Relaxed structures: Pm-3m TbZn(100) on R-3m BaTiF6(11-20)

5 cells of TbZn(100) on 2 of BaTiF6(11-20), with [011] along [1-10-1]; the film is strained by +0.1% and −3.2% in the plane and +1.6% along its normal. The learned potential PET-MAD placed the film on the substrate, for up to three pairs of terminations. DFT then relaxed up to 6 Å on each side of the interface, with the rest of the substrate held and the rest of the film rigid, and the same atoms of each slab alone.

The interface (10 Ba, 60 F, 20 Tb, 10 Ti and 20 Zn atoms), relaxed in r2SCAN+rVV10:
120
Lattice="4.8692 0 0 2.1822 12.5015 0 0 0 44.8" pbc="T T F"
F 0.609 2.34 6.528
F 2.914 3.907 6.52
F 4.134 8.591 6.528
F 6.44 10.158 6.52
F 2.629 1.442 7.726
Ti 1.765 3.125 7.714
F 0.899 4.808 7.732
F 6.155 7.693 7.726
Ti 5.291 9.376 7.714
F 4.425 11.058 7.732
Ba 0.002 0.001 7.93
Ba 3.528 6.252 7.93
F 0.617 2.492 9.095
F 2.919 3.761 9.089
F 4.143 8.743 9.095
F 6.445 10.012 9.089
F 3.629 0.617 10.233
F 4.763 5.633 10.236
F 2.286 6.868 10.233
F 3.419 11.883 10.236
Ti 2.435 0 11.523
F 1.689 1.719 11.523
Ba 4.197 3.125 11.523
F 1.836 4.532 11.523
Ti 1.091 6.251 11.523
F 5.215 7.97 11.523
Ba 2.854 9.376 11.523
F 5.362 10.783 11.523
F 3.641 0.618 12.817
F 4.754 5.633 12.817
F 2.297 6.869 12.817
F 3.411 11.883 12.817
F 0.557 2.507 13.902
F 2.969 3.744 13.902
F 4.082 8.758 13.902
F 6.495 9.994 13.902
Ba 0 0 15.196
F 2.508 1.406 15.196
Ti 1.763 3.125 15.196
F 1.017 4.844 15.196
Ba 3.526 6.251 15.196
F 6.034 7.657 15.196
Ti 5.289 9.376 15.196
F 4.543 11.095 15.196
F 0.557 2.507 16.49
F 2.969 3.744 16.49
F 4.082 8.758 16.49
F 6.495 9.994 16.49
F 3.641 0.618 17.575
F 4.754 5.633 17.575
F 2.297 6.869 17.575
F 3.411 11.883 17.575
Ti 2.429 0.007 18.834
Ba 4.167 3.168 18.819
Ba 2.886 9.33 18.834
F 1.895 4.53 18.944
Ti 1.096 6.243 18.85
F 1.476 1.624 19.005
F 5.163 7.961 18.975
F 5.568 10.888 19.036
F 3.526 0.892 20.199
F 4.795 5.5 20.198
F 2.262 6.954 20.212
F 3.527 11.659 20.24
F 3.047 3.708 21.785
F 3.854 8.769 21.827
F 0.767 2.492 22.08
F 6.106 10.022 22.122
Ba 6.975 12.495 22.123
Ba 3.562 6.208 22.284
Ti 2.088 2.936 23.327
Ti 4.777 9.59 23.368
F 1.512 4.973 23.525
F 5.379 7.59 23.629
F 3.379 1.478 23.846
F 3.485 11.051 23.875
F 1.041 1.29 24.218
F 5.818 11.257 24.234
F 3.647 3.964 24.259
F 3.211 8.576 24.302
Tb 2.339 0.032 25.68
Tb 4.699 2.52 25.724
Tb 2.161 10.041 25.746
Tb 2.174 4.96 25.774
Tb 4.663 7.606 25.844
Zn 4.771 0.034 27.476
Zn 2.268 2.505 27.528
Zn 4.654 5.035 27.532
Zn 2.189 7.516 27.565
Zn 4.588 10.072 27.551
Tb 2.336 0.035 29.341
Tb 4.713 2.542 29.346
Tb 2.14 10.02 29.35
Tb 2.221 5.024 29.359
Tb 4.625 7.533 29.383
Zn 4.769 0.031 31.133
Zn 2.284 2.531 31.133
Zn 4.668 5.031 31.133
Zn 2.183 7.532 31.133
Zn 4.567 10.032 31.133
Tb 2.334 0.031 32.934
Tb 4.718 2.531 32.934
Tb 2.233 5.031 32.934
Tb 4.617 7.532 32.934
Tb 2.132 10.032 32.934
Zn 4.771 0.033 34.736
Zn 2.285 2.533 34.736
Zn 4.67 5.034 34.736
Zn 2.184 7.534 34.736
Zn 4.569 10.034 34.736
Tb 2.333 0.025 36.551
Tb 4.717 2.526 36.551
Tb 2.232 5.026 36.551
Tb 4.617 7.526 36.551
Tb 2.131 10.027 36.551
Zn 4.77 0.026 38.218
Zn 2.285 2.526 38.218
Zn 4.669 5.027 38.218
Zn 2.184 7.527 38.218
Zn 4.568 10.027 38.218

The strained slab of Pm-3m TbZn(100) alone (20 Tb and 20 Zn atoms), relaxed in r2SCAN+rVV10:
40
Lattice="4.8692 0 0 2.1822 12.5015 0 0 0 25.6" pbc="T T F"
Tb 2.33 0.021 6.68
Tb 4.714 2.52 6.681
Tb 2.229 5.021 6.678
Tb 4.613 7.523 6.68
Tb 2.128 10.022 6.68
Zn 4.764 0.02 8.328
Zn 2.279 2.522 8.327
Zn 4.664 5.022 8.325
Zn 2.178 7.521 8.326
Zn 4.562 10.023 8.328
Tb 2.33 0.021 10.148
Tb 4.714 2.522 10.148
Tb 2.229 5.022 10.147
Tb 4.613 7.522 10.148
Tb 2.128 10.021 10.148
Zn 4.764 0.021 11.93
Zn 2.279 2.522 11.93
Zn 4.663 5.022 11.93
Zn 2.178 7.522 11.93
Zn 4.562 10.022 11.93
Tb 2.33 0.021 13.732
Tb 4.714 2.522 13.732
Tb 2.229 5.022 13.732
Tb 4.613 7.522 13.732
Tb 2.128 10.022 13.732
Zn 4.766 0.024 15.533
Zn 2.281 2.524 15.533
Zn 4.665 5.024 15.533
Zn 2.18 7.525 15.533
Zn 4.564 10.025 15.533
Tb 2.329 0.016 17.348
Tb 4.713 2.516 17.348
Tb 2.228 5.017 17.348
Tb 4.612 7.517 17.348
Tb 2.127 10.017 17.348
Zn 4.766 0.017 19.015
Zn 2.281 2.517 19.015
Zn 4.665 5.017 19.015
Zn 2.18 7.518 19.015
Zn 4.564 10.018 19.015

The interface (10 Ba, 60 F, 20 Tb, 10 Ti and 20 Zn atoms), relaxed in r2SCAN+rVV10:
120
Lattice="4.8692 0 0 2.1822 12.5015 0 0 0 46.08" pbc="T T F"
F 0.609 2.34 7.086
F 2.914 3.907 7.078
F 4.134 8.591 7.086
F 6.44 10.158 7.078
F 2.629 1.442 8.285
Ti 1.765 3.125 8.273
F 0.899 4.808 8.291
F 6.155 7.693 8.285
Ti 5.291 9.376 8.273
F 4.425 11.058 8.291
Ba 0.002 0.001 8.489
Ba 3.528 6.252 8.489
F 2.919 3.761 9.647
F 6.445 10.012 9.647
F 0.617 2.492 9.654
F 4.143 8.743 9.654
F 3.629 0.617 10.791
F 4.763 5.633 10.794
F 2.286 6.868 10.791
F 3.419 11.883 10.794
Ti 2.435 0 12.081
F 1.689 1.719 12.081
Ba 4.197 3.125 12.081
F 1.836 4.532 12.081
Ti 1.091 6.251 12.081
F 5.215 7.97 12.081
Ba 2.854 9.376 12.081
F 5.362 10.783 12.081
F 3.641 0.618 13.375
F 4.754 5.633 13.375
F 2.297 6.869 13.375
F 3.411 11.883 13.375
F 0.557 2.507 14.461
F 2.969 3.744 14.461
F 4.082 8.758 14.461
F 6.495 9.994 14.461
Ba 0 0 15.754
F 2.508 1.406 15.754
Ti 1.763 3.125 15.754
F 1.017 4.844 15.754
Ba 3.526 6.251 15.754
F 6.034 7.657 15.754
Ti 5.289 9.376 15.754
F 4.543 11.095 15.754
F 0.557 2.507 17.048
F 2.969 3.744 17.048
F 4.082 8.758 17.048
F 6.495 9.994 17.048
F 3.641 0.618 18.134
F 4.754 5.633 18.134
F 2.297 6.869 18.134
F 3.411 11.883 18.134
Ti 2.43 0.005 19.41
F 1.673 1.717 19.438
Ba 4.197 3.127 19.424
F 1.852 4.537 19.44
Ti 1.094 6.249 19.41
Ba 2.853 9.378 19.435
F 5.203 7.96 19.453
F 5.373 10.795 19.457
F 3.614 0.658 20.739
F 4.779 5.598 20.739
F 2.29 6.886 20.731
F 3.414 11.873 20.73
F 0.574 2.503 21.875
F 2.947 3.761 21.873
F 4.104 8.723 21.886
F 6.477 10.039 21.889
Ba 4.851 0.02 22.986
Ba 3.542 6.244 22.987
Ti 1.762 3.132 23.185
F 6.138 7.703 23.248
Ti 5.288 9.383 23.182
F 4.437 11.064 23.239
F 2.522 1.404 23.288
F 1.002 4.861 23.289
F 0.519 2.49 24.483
F 3.008 3.778 24.48
F 4.119 8.629 24.498
F 6.448 10.144 24.502
Zn 4.192 3.142 26.194
Zn 4.073 7.766 26.416
Zn 6.484 11.024 26.416
Zn 1.862 0.396 26.516
Zn 1.644 5.894 26.517
Tb 4.244 0.691 28.227
Tb 1.754 3.145 28.206
Tb 4.132 5.597 28.226
Tb 1.653 8.156 28.275
Tb 4.036 10.636 28.275
Zn 1.818 0.627 30.037
Zn 1.689 5.665 30.036
Zn 4.188 3.145 30.107
Zn 4.092 8.092 30.108
Zn 6.466 10.7 30.108
Tb 4.238 0.645 31.884
Tb 1.753 3.146 31.884
Tb 4.137 5.646 31.884
Tb 1.652 8.146 31.884
Tb 4.036 10.646 31.884
Zn 1.804 0.645 33.686
Zn 4.188 3.146 33.686
Zn 1.703 5.646 33.686
Zn 4.087 8.146 33.686
Zn 6.471 10.646 33.686
Tb 4.238 0.644 35.474
Tb 1.753 3.144 35.474
Tb 4.137 5.644 35.474
Tb 1.652 8.145 35.474
Tb 4.036 10.645 35.474
Zn 1.803 0.644 37.339
Zn 4.188 3.144 37.339
Zn 1.702 5.644 37.339
Zn 4.087 8.145 37.339
Zn 6.471 10.645 37.339
Tb 4.238 0.638 39.02
Tb 1.753 3.138 39.02
Tb 4.137 5.638 39.02
Tb 1.652 8.139 39.02
Tb 4.036 10.639 39.02

The strained slab of Pm-3m TbZn(100) alone (20 Tb and 20 Zn atoms), relaxed in r2SCAN+rVV10:
40
Lattice="4.8692 0 0 2.1822 12.5015 0 0 0 25.6" pbc="T T F"
Zn 1.801 0.644 6.517
Zn 4.189 3.153 6.514
Zn 1.701 5.656 6.518
Zn 4.08 8.143 6.516
Zn 6.468 10.661 6.516
Tb 4.237 0.652 8.232
Tb 1.753 3.15 8.23
Tb 4.135 5.65 8.232
Tb 1.646 8.153 8.232
Tb 4.033 10.649 8.232
Zn 1.801 0.65 10.07
Zn 4.188 3.153 10.069
Zn 1.7 5.654 10.069
Zn 4.084 8.151 10.069
Zn 6.469 10.656 10.069
Tb 4.236 0.652 11.878
Tb 1.751 3.152 11.878
Tb 4.135 5.652 11.878
Tb 1.65 8.153 11.878
Tb 4.034 10.653 11.878
Zn 1.801 0.652 13.68
Zn 4.186 3.152 13.68
Zn 1.7 5.652 13.68
Zn 4.085 8.153 13.68
Zn 6.469 10.653 13.68
Tb 4.236 0.65 15.468
Tb 1.75 3.15 15.468
Tb 4.135 5.651 15.468
Tb 1.649 8.151 15.468
Tb 4.034 10.651 15.468
Zn 1.801 0.65 17.333
Zn 4.185 3.151 17.333
Zn 1.7 5.651 17.333
Zn 4.084 8.151 17.333
Zn 6.468 10.651 17.333
Tb 4.236 0.644 19.014
Tb 1.751 3.144 19.014
Tb 4.135 5.645 19.014
Tb 1.649 8.145 19.014
Tb 4.034 10.645 19.014
